Relaxed structures from a DFT study of SiMe2Cl2 adsorbed on Si(100)-(2×1), with one Cl on each dimer atom

They can include metastable forms and reference structures, such as a clean host or a free molecule. Learned potentials proposed many of the starting structures, and made any amorphous part.

A slab (C2Cl10H22Si57), relaxed in r2SCAN+rVV10 with the first 32 atoms held:
91
Lattice="10.8715 0 0 0 10.8715 0 0 0 32" pbc="T T F"
H 0.805 0.805 5.004
H 6.24 0.804 5
H 1.913 1.913 5.004
H 7.35 1.914 5
H 3.523 3.523 5.004
H 8.958 3.522 5
H 4.63 4.63 5.004
H 10.068 4.632 5
H 0.804 6.24 5
H 6.241 6.241 5.004
H 7.348 7.348 5.004
H 1.914 7.35 5
H 3.522 8.958 5
H 8.959 8.959 5.004
H 4.632 10.068 5
H 10.066 10.066 5.004
Si 0 0 5.927
Si 5.436 0 5.927
Si 2.718 2.718 5.927
Si 8.154 2.718 5.927
Si 0 5.436 5.927
Si 5.436 5.436 5.927
Si 2.718 8.154 5.927
Si 8.154 8.154 5.927
Si 4.077 1.359 7.286
Si 9.513 1.359 7.286
Si 1.359 4.077 7.286
Si 6.795 4.077 7.286
Si 4.077 6.795 7.286
Si 9.513 6.795 7.286
Si 1.359 9.513 7.286
Si 6.795 9.513 7.286
Si 8.131 0.023 8.642
Si 5.457 2.697 8.644
Si 10.85 2.74 8.642
Si 8.175 5.414 8.643
Si 2.698 5.457 8.643
Si 0.023 8.132 8.643
Si 5.414 8.176 8.642
Si 2.74 10.85 8.643
Si 1.361 1.362 9.921
Si 4.077 4.077 9.926
Si 6.792 6.793 9.921
Si 9.512 9.513 9.92
Si 6.795 1.36 10.078
Si 9.513 4.076 10.076
Si 1.361 6.794 10.077
Si 4.079 9.513 10.077
Si 0 0.003 11.239
Si 2.718 2.718 11.249
Si 5.436 5.437 11.249
Si 8.151 8.154 11.238
Si 5.436 0.001 11.475
Si 8.153 2.719 11.475
Si 0.002 5.433 11.472
Si 2.722 8.152 11.472
Si 9.581 1.294 12.723
Si 4.012 1.424 12.729
Si 1.425 4.012 12.731
Si 6.73 4.143 12.73
Si 4.143 6.73 12.731
Si 9.445 6.858 12.713
Si 6.86 9.445 12.723
Si 1.296 9.581 12.713
Si 2.213 0.5 13.939
Si 0.504 2.212 13.942
Si 4.932 3.222 13.943
Si 3.22 4.934 13.947
Si 7.654 5.941 13.939
Si 5.942 7.651 13.942
Si 10.373 8.652 13.917
Si 8.662 10.363 13.929
Cl 0.026 8.126 15.837
Cl 0.007 2.694 15.881
Cl 5.432 2.723 15.876
Cl 2.723 5.431 15.88
Cl 8.162 5.46 15.876
Cl 5.462 8.147 15.882
Cl 2.697 10.863 15.875
Cl 8.167 10.859 15.868
H 8.492 8.239 17.662
H 10.803 10.526 17.654
C 8.366 8.462 18.723
C 10.589 10.656 18.716
H 9.854 0.585 18.826
H 7.577 9.209 18.829
H 0.635 0.093 19.219
H 8.046 7.552 19.232
Cl 0.518 7.624 19.25
Si 9.945 9.088 19.453
Cl 9.657 9.389 21.468

A slab (C2Cl10H22Si57), relaxed in r2SCAN+rVV10 with the first 32 atoms held:
91
Lattice="10.8715 0 0 0 10.8715 0 0 0 32" pbc="T T F"
H 0.805 0.805 5.004
H 6.24 0.804 5
H 1.913 1.913 5.004
H 7.35 1.914 5
H 3.523 3.523 5.004
H 8.958 3.522 5
H 4.63 4.63 5.004
H 10.068 4.632 5
H 0.804 6.24 5
H 6.241 6.241 5.004
H 7.348 7.348 5.004
H 1.914 7.35 5
H 3.522 8.958 5
H 8.959 8.959 5.004
H 4.632 10.068 5
H 10.066 10.066 5.004
Si 0 0 5.927
Si 5.436 0 5.927
Si 2.718 2.718 5.927
Si 8.154 2.718 5.927
Si 0 5.436 5.927
Si 5.436 5.436 5.927
Si 2.718 8.154 5.927
Si 8.154 8.154 5.927
Si 4.077 1.359 7.286
Si 9.513 1.359 7.286
Si 1.359 4.077 7.286
Si 6.795 4.077 7.286
Si 4.077 6.795 7.286
Si 9.513 6.795 7.286
Si 1.359 9.513 7.286
Si 6.795 9.513 7.286
Si 8.132 0.022 8.643
Si 5.458 2.696 8.643
Si 10.85 2.74 8.643
Si 8.175 5.414 8.642
Si 2.697 5.458 8.643
Si 0.021 8.133 8.643
Si 5.414 8.176 8.643
Si 2.74 10.85 8.642
Si 1.359 1.357 9.921
Si 4.078 4.077 9.922
Si 6.795 6.795 9.922
Si 9.512 9.514 9.924
Si 6.795 1.359 10.079
Si 9.511 4.077 10.076
Si 1.359 6.796 10.076
Si 4.077 9.514 10.077
Si 0 0.001 11.246
Si 2.719 2.715 11.241
Si 5.439 5.435 11.244
Si 8.153 8.154 11.245
Si 5.436 0.001 11.476
Si 8.154 2.718 11.476
Si 10.87 5.437 11.471
Si 2.718 8.157 11.473
Si 9.58 1.296 12.728
Si 4.012 1.426 12.726
Si 1.423 4.009 12.715
Si 6.731 4.144 12.728
Si 4.145 6.733 12.72
Si 9.448 6.862 12.724
Si 6.861 9.448 12.728
Si 1.294 9.58 12.726
Si 2.214 0.506 13.938
Si 0.504 2.219 13.942
Si 4.93 3.226 13.938
Si 3.218 4.934 13.919
Si 7.655 5.939 13.943
Si 5.942 7.647 13.938
Si 10.368 8.658 13.939
Si 8.658 10.37 13.94
Cl 2.68 5.428 15.845
Cl 2.711 0.004 15.873
Cl 0.018 2.725 15.876
Cl 5.41 2.746 15.883
Cl 8.156 5.449 15.877
Cl 5.44 8.135 15.878
Cl 10.856 8.147 15.871
Cl 8.159 10.867 15.874
H 2.789 8.051 17.419
H 3.906 5.261 18.529
C 2.614 8.326 18.461
H 1.775 9.022 18.495
Cl 0.583 5.897 18.714
H 3.502 8.84 18.838
C 3.647 5.601 19.534
Si 2.265 6.824 19.477
H 4.532 6.057 19.983
H 3.37 4.732 20.132
Cl 1.822 7.413 21.398

A slab (C2Cl10H22Si57), relaxed in r2SCAN+rVV10 with the first 32 atoms held:
91
Lattice="10.8715 0 0 0 10.8715 0 0 0 32" pbc="T T F"
H 0.805 0.805 5.004
H 6.24 0.804 5
H 1.913 1.913 5.004
H 7.35 1.914 5
H 3.523 3.523 5.004
H 8.958 3.522 5
H 4.63 4.63 5.004
H 10.068 4.632 5
H 0.804 6.24 5
H 6.241 6.241 5.004
H 7.348 7.348 5.004
H 1.914 7.35 5
H 3.522 8.958 5
H 8.959 8.959 5.004
H 4.632 10.068 5
H 10.066 10.066 5.004
Si 0 0 5.927
Si 5.436 0 5.927
Si 2.718 2.718 5.927
Si 8.154 2.718 5.927
Si 0 5.436 5.927
Si 5.436 5.436 5.927
Si 2.718 8.154 5.927
Si 8.154 8.154 5.927
Si 4.077 1.359 7.286
Si 9.513 1.359 7.286
Si 1.359 4.077 7.286
Si 6.795 4.077 7.286
Si 4.077 6.795 7.286
Si 9.513 6.795 7.286
Si 1.359 9.513 7.286
Si 6.795 9.513 7.286
Si 8.133 0.022 8.644
Si 5.458 2.696 8.642
Si 10.85 2.739 8.644
Si 8.177 5.413 8.642
Si 2.697 5.457 8.643
Si 0.022 8.132 8.642
Si 5.415 8.175 8.643
Si 2.74 10.85 8.643
Si 1.359 1.358 9.924
Si 4.077 4.074 9.922
Si 6.797 6.794 9.922
Si 9.515 9.513 9.922
Si 6.796 1.361 10.078
Si 9.512 4.076 10.079
Si 1.358 6.795 10.077
Si 4.077 9.514 10.077
Si 0.001 0 11.248
Si 2.719 2.715 11.246
Si 5.439 5.433 11.241
Si 8.159 8.152 11.243
Si 5.436 0.003 11.474
Si 8.155 2.718 11.478
Si -0.001 5.435 11.475
Si 2.716 8.156 11.471
Si 9.579 1.292 12.73
Si 4.011 1.424 12.732
Si 1.423 4.009 12.724
Si 6.729 4.142 12.729
Si 4.141 6.727 12.713
Si 9.45 6.861 12.73
Si 6.865 9.451 12.717
Si 1.294 9.579 12.729
Si 2.216 0.501 13.947
Si 0.506 2.214 13.943
Si 4.928 3.226 13.942
Si 3.217 4.936 13.933
Si 7.647 5.944 13.938
Si 5.937 7.654 13.917
Si 10.372 8.656 13.947
Si 8.659 10.365 13.942
Cl 5.414 8.169 15.842
Cl 0.008 2.717 15.876
Cl 5.416 2.745 15.885
Cl 2.718 5.456 15.86
Cl 8.122 5.467 15.887
Cl 0.004 8.162 15.88
Cl 2.709 10.867 15.88
Cl 8.151 10.855 15.877
H 5.431 5.617 17.638
Cl 3.137 7.904 18.598
H 6.48 8.461 18.619
H 4.287 4.742 18.664
C 5.142 5.419 18.672
H 5.973 4.919 19.174
Si 4.738 6.998 19.544
C 6.137 8.202 19.622
H 5.832 9.117 20.131
H 6.975 7.767 20.171
Cl 4.137 6.56 21.464
